Relaxed structures from a DFT study of the gas-phase protolysis Cu(acac)2 + HI → Cu(acac)I + Hacac; Hacac: acetylacetone (enol), acac: acetylacetonate

They can include metastable forms and fragments. Learned potentials proposed many of the starting structures.

A free molecule (5 C, 1 Cu, 7 H, 1 I and 2 O atoms, doublet), relaxed in ωB97X-D3(BJ):
16
pbc="F F F"
Cu 0.768 -1.319 1.988
C -2.622 0.291 0.19
H -2.977 0.87 1.056
H -2.781 0.868 -0.73
H -3.212 -0.637 0.153
C -1.172 -0.062 0.403
O -0.936 -0.737 1.46
C -0.204 0.35 -0.528
H -0.538 0.923 -1.392
C 1.167 0.07 -0.413
C 2.128 0.557 -1.467
H 2.656 -0.309 -1.895
H 2.886 1.197 -0.99
H 1.624 1.115 -2.267
O 1.707 -0.588 0.539
I 1.506 -2.589 3.89

The products' complex (10 C, 1 Cu, 15 H, 1 I and 4 O atoms, doublet), relaxed in ωB97X-D3(BJ):
31
pbc="F F F"
Cu -0.271 0.984 0.873
C -1.991 -5.053 0.654
H -2.76 -5.171 1.432
H -1.173 -5.76 0.836
H -2.465 -5.276 -0.315
C -1.506 -3.639 0.654
O -2.456 -2.754 0.419
C -0.195 -3.283 0.883
H 0.539 -4.063 1.081
C 0.217 -1.914 0.904
C 1.626 -1.54 1.244
H 2.28 -2.416 1.343
H 1.599 -0.984 2.197
H 2.009 -0.858 0.47
O -0.617 -0.997 0.658
C -0.584 5.066 -0.078
H -0.192 5.689 -0.893
H -1.683 5.132 -0.057
H -0.218 5.445 0.888
C -0.185 3.617 -0.213
O -0.629 2.856 0.702
C 0.618 3.215 -1.298
H 0.933 3.977 -2.01
C 1.015 1.891 -1.531
C 1.852 1.562 -2.745
H 2.792 1.094 -2.415
H 2.079 2.448 -3.352
H 1.315 0.823 -3.359
O 0.72 0.893 -0.793
I -0.633 0.873 3.361
H -2.035 -1.854 0.461
